Relaxed crystal structures

AgIn2PSe2 (I-4m2), relaxed in r2SCAN:
{"group": "I-4m2", "cell": {"a": 4.202, "c": 18.545}, "sites": [["Ag", "2a", 0, 0, 0], ["In", "4e", 0, 0, 0.3287], ["P", "2c", 0, 0.5, 0.25], ["Se", "4f", 0, 0.5, 0.587]]}

AgInP2Se6 (P-31c), relaxed in r2SCAN:
{"group": "P-31c", "cell": {"a": 6.533, "c": 13.977}, "sites": [["Ag", "2d", "2/3", "1/3", 0.25], ["In", "2a", 0, 0, 0.25], ["P", "4f", "1/3", "2/3", 0.169], ["Se", "12i", 0.3198, 0.3384, 0.1236]]}

AgScP2Se6 (P-31c), relaxed in r2SCAN:
{"group": "P-31c", "cell": {"a": 6.504, "c": 13.999}, "sites": [["Ag", "2d", "2/3", "1/3", 0.25], ["Sc", "2a", 0, 0, 0.25], ["P", "4f", "1/3", "2/3", 0.1702], ["Se", "12i", 0.3078, 0.3317, 0.1248]]}

AgBiP2Se6 (R-3), relaxed in r2SCAN:
{"group": "R-3", "cell": {"a": 6.71, "c": 42.45}, "sites": [["Ag", "6c", "2/3", "1/3", 0.0755], ["Bi", "6c", 0, 0, 0.0848], ["P", "6c", "1/3", "2/3", 0.0559], ["P", "6c", "1/3", "2/3", 0.1094], ["Se", "18f", 0.3216, 0.35, 0.0397], ["Se", "18f", 0.6296, 0.6353, 0.1239]]}

AgY2PSe2 (P-3m1), relaxed in r2SCAN:
{"group": "P-3m1", "cell": {"a": 4.092, "c": 9.833}, "sites": [["Ag", "1a", 0, 0, 0], ["Se", "2d", "1/3", "2/3", 0.1702], ["Y", "2d", "2/3", "1/3", 0.3336], ["P", "1b", 0, 0, 0.5]]}

AgGaP2Se6 (P-31c), relaxed in r2SCAN:
{"group": "P-31c", "cell": {"a": 6.408, "c": 13.972}, "sites": [["Ag", "2d", "2/3", "1/3", 0.25], ["Ga", "2a", 0, 0, 0.25], ["P", "4f", "1/3", "2/3", 0.1698], ["Se", "12i", 0.301, 0.3207, 0.1273]]}

AgYP2Se6 (P-31c), no spin, relaxed in r2SCAN:
{"group": "P-31c", "cell": {"a": 6.646, "c": 14.065}, "sites": [["Ag", "2d", "2/3", "1/3", 0.25], ["Y", "2a", 0, 0, 0.25], ["P", "4f", "1/3", "2/3", 0.1696], ["Se", "12i", 0.3274, 0.3492, 0.1229]]}

TlAgP2Se6 (P-31c), relaxed in r2SCAN:
{"group": "P-31c", "cell": {"a": 6.603, "c": 13.86}, "sites": [["Ag", "2d", "2/3", "1/3", 0.25], ["Tl", "2a", 0, 0, 0.25], ["P", "4f", "1/3", "2/3", 0.1674], ["Se", "12i", 0.3341, 0.3499, 0.1208]]}

Sr4AgPSe2 (Cmmm), relaxed in r2SCAN:
{"group": "Cmmm", "cell": {"a": 8.968, "b": 12.673, "c": 4.472}, "sites": [["Ag", "2a", 0, 0, 0], ["P", "2b", 0.5, 0, 0], ["Sr", "4h", 0.2787, 0, 0.5], ["Sr", "4i", 0, 0.2652, 0], ["Se", "4f", 0.25, 0.25, 0.5]]}

Sr4AgPSe2 (Cmcm), no spin, relaxed in r2SCAN:
{"group": "Cmcm", "cell": {"a": 4.388, "b": 51.133, "c": 4.462}, "sites": [["Ag", "4c", 0, 0.0154, 0.25], ["Sr", "4c", 0, 0.4615, 0.25], ["P", "4c", 0, 0.4057, 0.25], ["Sr", "4c", 0, 0.0988, 0.25], ["Se", "4c", 0, 0.1585, 0.25], ["Sr", "4c", 0, 0.3428, 0.25], ["Sr", "4c", 0, 0.2196, 0.25], ["Se", "4c", 0, 0.281, 0.25]]}

Ca4AgPSe2 (Cmmm), relaxed in r2SCAN:
{"group": "Cmmm", "cell": {"a": 8.476, "b": 11.994, "c": 4.23}, "sites": [["Ag", "2a", 0, 0, 0], ["P", "2b", 0.5, 0, 0], ["Ca", "4h", 0.2815, 0, 0.5], ["Ca", "4i", 0, 0.2669, 0], ["Se", "4f", 0.25, 0.25, 0.5]]}

AgSbP2Se6 (P-31c), relaxed in r2SCAN:
{"group": "P-31c", "cell": {"a": 6.668, "c": 13.977}, "sites": [["Ag", "2d", "2/3", "1/3", 0.25], ["Sb", "2a", 0, 0, 0.25], ["P", "4f", "1/3", "2/3", 0.1691], ["Se", "12i", 0.3346, 0.3531, 0.1227]]}

AgSbP2Se6 (P-31c), no spin, relaxed in r2SCAN:
{"group": "P-31c", "cell": {"a": 6.668, "c": 13.979}, "sites": [["Ag", "2c", "1/3", "2/3", 0.25], ["Sb", "2a", 0, 0, 0.25], ["P", "4f", "1/3", "2/3", 0.6692], ["Se", "12i", 0.0184, 0.3531, 0.6227]]}
